Relaxed surfaces of Mo5ReTe7Sb (P1)

Miller indices refer to the conventional cell with roughly a = 7.2 Å, b = 7.2 Å, c = 7.2 Å, alpha = 92.0°, beta = 91.8°, gamma = 92.3°. A slab's termination, or an adsorbate's site, needn't be the most stable one. Unless it was free, the lattice is the bulk crystal's, which may come from another functional.

A (010) slab (10 Mo, 2 Re, 2 Sb and 14 Te atoms), relaxed in RPBE with the first 14 atoms held:
28
Lattice="7.2612 0 0 0.124 7.2581 0 0 0 27.4206" pbc="T T F"
Te 5.397 4.206 6.007
Te 1.779 5.425 6.841
Te 4.511 0.719 7.105
Mo 3.164 3.118 7.136
Te 0.884 1.818 8.104
Mo 4.163 5.297 8.267
Mo 5.539 2.97 8.511
Re 1.976 4.154 9.257
Mo 3.321 1.762 9.468
Te 6.559 5.294 9.693
Te 3.004 6.398 10.63
Mo 4.301 3.95 10.664
Sb 5.69 1.504 10.953
Te 1.896 2.782 11.641
Te 5.479 4.376 13.262
Te 1.709 5.706 14.157
Te 4.426 0.895 14.297
Mo 3.06 3.333 14.279
Te 0.799 1.998 15.381
Mo 4.097 5.484 15.501
Mo 5.436 3.074 15.698
Re 1.906 4.311 16.481
Mo 3.22 1.933 16.657
Te 6.484 5.446 16.984
Mo 4.232 4.082 17.834
Te 2.96 6.56 17.89
Sb 5.654 1.714 18.142
Te 1.91 3.011 18.876

A (010) slab with H added as an adsorbate (1 H, 10 Mo, 2 Re, 2 Sb and 14 Te atoms), relaxed in RPBE with the first 14 atoms held:
29
Lattice="0.124 7.2581 0 -7.2612 0 0 0 0 27.4206" pbc="T T F"
Te -1.864 4.206 6.007
Te -5.482 5.425 6.841
Te -2.75 0.719 7.105
Mo -4.098 3.118 7.136
Te -6.377 1.818 8.104
Mo -3.098 5.297 8.267
Mo -1.723 2.97 8.511
Re -5.285 4.154 9.257
Mo -3.941 1.762 9.468
Te -0.702 5.294 9.693
Te -4.257 6.398 10.63
Mo -2.961 3.95 10.664
Sb -1.571 1.504 10.953
Te -5.365 2.782 11.641
Te -1.809 4.397 13.281
Te -5.585 5.708 14.129
Mo -4.228 3.348 14.283
Te -2.863 0.922 14.351
Te -6.482 2.02 15.353
Mo -3.204 5.518 15.508
Mo -1.87 3.137 15.75
Re -5.398 4.337 16.481
Mo -4.083 1.968 16.696
Te -0.82 5.467 17.016
Mo -3.101 4.167 17.868
Te -4.407 6.586 17.875
Sb -1.666 1.717 18.193
Te -5.414 3.04 18.887
H -2.115 3.221 19.228

A (010) slab with H added as an adsorbate (1 H, 10 Mo, 2 Re, 2 Sb and 14 Te atoms), relaxed in RPBE with the first 14 atoms held:
29
Lattice="0.124 7.2581 0 -7.2612 0 0 0 0 27.4206" pbc="T T F"
Te -1.864 4.206 6.007
Te -5.482 5.425 6.841
Te -2.75 0.719 7.105
Mo -4.098 3.118 7.136
Te -6.377 1.818 8.104
Mo -3.098 5.297 8.267
Mo -1.723 2.97 8.511
Re -5.285 4.154 9.257
Mo -3.941 1.762 9.468
Te -0.702 5.294 9.693
Te -4.257 6.398 10.63
Mo -2.961 3.95 10.664
Sb -1.571 1.504 10.953
Te -5.365 2.782 11.641
Te -1.833 4.397 13.313
Te -5.618 5.709 14.112
Mo -4.26 3.334 14.291
Te -2.912 0.903 14.372
Te -6.517 2.033 15.256
Mo -3.253 5.493 15.524
Mo -1.915 3.085 15.766
Re -5.477 4.348 16.453
Mo -4.188 1.975 16.69
Te -0.901 5.489 17.037
Mo -3.174 4.126 17.886
Te -4.466 6.577 17.873
Sb -1.456 1.837 18.167
H -3.372 2.339 18.461
Te -5.644 3.107 18.865

A (010) slab with Cl added as an adsorbate (1 Cl, 10 Mo, 2 Re, 2 Sb and 14 Te atoms), relaxed in RPBE with the first 14 atoms held:
29
Lattice="0.124 7.2581 0 -7.2612 0 0 0 0 27.4206" pbc="T T F"
Te -1.864 4.206 6.007
Te -5.482 5.425 6.841
Te -2.75 0.719 7.105
Mo -4.098 3.118 7.136
Te -6.377 1.818 8.104
Mo -3.098 5.297 8.267
Mo -1.723 2.97 8.511
Re -5.285 4.154 9.257
Mo -3.941 1.762 9.468
Te -0.702 5.294 9.693
Te -4.257 6.398 10.63
Mo -2.961 3.95 10.664
Sb -1.571 1.504 10.953
Te -5.365 2.782 11.641
Te -1.838 4.394 13.292
Te -5.607 5.694 14.116
Te -2.885 0.915 14.349
Mo -4.251 3.334 14.288
Te -6.513 1.997 15.335
Mo -3.251 5.508 15.521
Mo -1.898 3.133 15.764
Re -5.43 4.316 16.471
Mo -4.126 1.947 16.711
Te -0.862 5.467 17.006
Mo -3.14 4.116 17.902
Te -4.43 6.561 17.888
Sb -1.666 1.587 18.098
Te -5.509 3 18.854
Cl -2.016 3.498 20.036

A (010) slab with Cl added as an adsorbate (1 Cl, 10 Mo, 2 Re, 2 Sb and 14 Te atoms), relaxed in RPBE with the first 14 atoms held:
29
Lattice="0.124 7.2581 0 -7.2612 0 0 0 0 27.4206" pbc="T T F"
Te -5.374 3.022 6.011
Sb -1.622 1.724 6.733
Te -4.326 6.561 7.006
Mo -3.048 4.091 7.051
Te -0.797 5.456 7.911
Mo -4.057 1.936 8.216
Re -5.374 4.31 8.413
Mo -1.834 3.081 9.181
Mo -3.186 5.479 9.395
Te -6.472 1.985 9.509
Te -2.837 0.896 10.561
Mo -4.209 3.311 10.59
Te -5.572 5.673 10.766
Te -1.806 4.358 11.641
Te -5.321 2.782 13.278
Sb -1.519 1.53 13.969
Mo -2.934 3.979 14.255
Te -4.258 6.42 14.265
Te -0.681 5.35 15.183
Mo -3.888 1.783 15.47
Re -5.263 4.179 15.639
Mo -1.697 2.996 16.4
Mo -3.077 5.371 16.639
Te -6.365 1.841 16.724
Te -2.745 0.747 17.8
Mo -4.101 3.225 17.878
Te -5.516 5.57 17.934
Te -1.691 4.294 18.798
Cl -4.814 2.851 20.132

A (100) slab (10 Mo, 2 Re, 2 Sb and 14 Te atoms), relaxed in RPBE with the first 14 atoms held:
28
Lattice="7.2612 0 0 -0.0847 7.2417 0 0 0 27.4213" pbc="T T F"
Te 2.919 5.338 6.01
Te 1.786 1.757 6.762
Mo 4.104 3.126 7.123
Te 6.487 4.528 7.105
Te 5.46 0.862 8.08
Re 1.903 4.079 8.243
Mo 4.19 5.479 8.481
Mo 3.05 1.878 9.201
Mo 5.442 3.313 9.461
Te 1.812 6.419 9.677
Te 0.789 2.93 10.56
Mo 3.223 4.225 10.643
Sb 5.605 5.703 10.94
Te 4.424 1.853 11.625
Te 2.725 5.353 13.289
Te 1.497 1.617 14.081
Mo 3.891 2.962 14.275
Te 6.316 4.381 14.333
Te 5.276 0.698 15.326
Re 1.72 3.932 15.498
Mo 4.073 5.297 15.708
Mo 2.904 1.7 16.411
Mo 5.274 3.114 16.65
Te 1.677 6.243 17.004
Te 0.621 2.774 17.819
Mo 3.102 4.028 17.84
Sb 5.346 5.577 18.182
Te 4.218 1.719 18.851

A (100) slab with H added as an adsorbate (1 H, 10 Mo, 2 Re, 2 Sb and 14 Te atoms), relaxed in RPBE with the first 14 atoms held:
29
Lattice="-0.0847 7.2417 0 -7.2612 0 0 0 0 27.4213" pbc="T T F"
Te -4.342 5.338 6.01
Te -5.475 1.757 6.762
Mo -3.157 3.126 7.123
Te -0.774 4.528 7.105
Te -1.801 0.862 8.08
Re -5.358 4.079 8.243
Mo -3.071 5.479 8.481
Mo -4.211 1.878 9.201
Mo -1.819 3.313 9.461
Te -5.45 6.419 9.677
Te -6.472 2.93 10.56
Mo -4.039 4.225 10.643
Sb -1.656 5.703 10.94
Te -2.837 1.853 11.625
Te -4.515 5.305 13.318
Te -5.734 1.549 14.071
Mo -3.36 2.911 14.289
Te -0.946 4.316 14.391
Te -1.978 0.647 15.31
Re -5.542 3.863 15.509
Mo -3.215 5.238 15.774
Mo -4.353 1.645 16.438
Mo -2.004 3.036 16.699
Te -5.588 6.19 17.021
Te -6.636 2.654 17.816
Mo -4.229 3.957 17.867
Sb -1.84 5.468 18.235
Te -3.041 1.661 18.883
H -3.334 4.965 19.253

A (100) slab with H added as an adsorbate (1 H, 10 Mo, 2 Re, 2 Sb and 14 Te atoms), relaxed in RPBE with the first 14 atoms held:
29
Lattice="-0.0847 7.2417 0 -7.2612 0 0 0 0 27.4213" pbc="T T F"
Te -4.342 5.338 6.01
Te -5.475 1.757 6.762
Mo -3.157 3.126 7.123
Te -0.774 4.528 7.105
Te -1.801 0.862 8.08
Re -5.358 4.079 8.243
Mo -3.071 5.479 8.481
Mo -4.211 1.878 9.201
Mo -1.819 3.313 9.461
Te -5.45 6.419 9.677
Te -6.472 2.93 10.56
Mo -4.039 4.225 10.643
Sb -1.656 5.703 10.94
Te -2.837 1.853 11.625
Te -4.417 5.292 13.352
Te -5.637 1.537 14.079
Mo -3.242 2.889 14.314
Te -0.824 4.289 14.431
Te -1.885 0.635 15.213
Re -5.424 3.834 15.538
Mo -3.073 5.215 15.789
Mo -4.253 1.595 16.427
Mo -1.905 2.948 16.695
Te -5.497 6.134 17.049
Te -6.517 2.623 17.831
Mo -4.07 3.921 17.911
Sb -1.904 5.738 18.219
H -2.292 3.751 18.464
Te -2.997 1.464 18.888

A (100) slab with Cl added as an adsorbate (1 Cl, 10 Mo, 2 Re, 2 Sb and 14 Te atoms), relaxed in RPBE with the first 14 atoms held:
29
Lattice="-0.0847 7.2417 0 -7.2612 0 0 0 0 27.4213" pbc="T T F"
Te -4.342 5.338 6.01
Te -5.475 1.757 6.762
Mo -3.157 3.126 7.123
Te -0.774 4.528 7.105
Te -1.801 0.862 8.08
Re -5.358 4.079 8.243
Mo -3.071 5.479 8.481
Mo -4.211 1.878 9.201
Mo -1.819 3.313 9.461
Te -5.45 6.419 9.677
Te -6.472 2.93 10.56
Mo -4.039 4.225 10.643
Sb -1.656 5.703 10.94
Te -2.837 1.853 11.625
Te -4.528 5.299 13.312
Te -5.732 1.546 14.045
Mo -3.359 2.908 14.288
Te -0.956 4.312 14.382
Te -1.968 0.641 15.304
Re -5.545 3.842 15.504
Mo -3.233 5.233 15.768
Mo -4.357 1.64 16.424
Mo -2.001 3.029 16.718
Te -5.621 6.174 16.989
Te -6.631 2.666 17.816
Mo -4.208 3.964 17.88
Sb -1.74 5.52 18.133
Te -3.021 1.586 18.835
Cl -3.66 5.055 20.045

A (100) slab with Cl added as an adsorbate (1 Cl, 10 Mo, 2 Re, 2 Sb and 14 Te atoms), relaxed in RPBE with the first 14 atoms held:
29
Lattice="-0.0847 7.2417 0 -7.2612 0 0 0 0 27.4213" pbc="T T F"
Te -3.017 1.725 6.019
Sb -1.877 5.572 6.703
Mo -4.127 4.029 7.046
Te -6.601 2.77 7.071
Te -5.555 6.235 7.905
Mo -1.95 3.11 8.22
Mo -4.318 1.693 8.467
Mo -3.15 5.29 9.18
Re -5.496 3.916 9.399
Te -1.93 0.688 9.526
Te -0.91 4.365 10.543
Mo -3.314 2.946 10.591
Te -5.696 1.592 10.821
Te -4.466 5.327 11.625
Te -2.834 1.855 13.269
Sb -1.615 5.7 14.009
Te -6.428 2.862 14.323
Mo -4.015 4.207 14.273
Te -5.445 6.397 15.205
Mo -1.797 3.298 15.48
Mo -4.211 1.822 15.722
Mo -3.079 5.448 16.449
Te -1.763 0.725 16.545
Re -5.337 4.06 16.64
Te -0.731 4.475 17.764
Mo -3.186 3.082 17.908
Te -5.545 1.711 18.079
Te -4.362 5.337 18.882
Cl -2.448 2.044 19.936
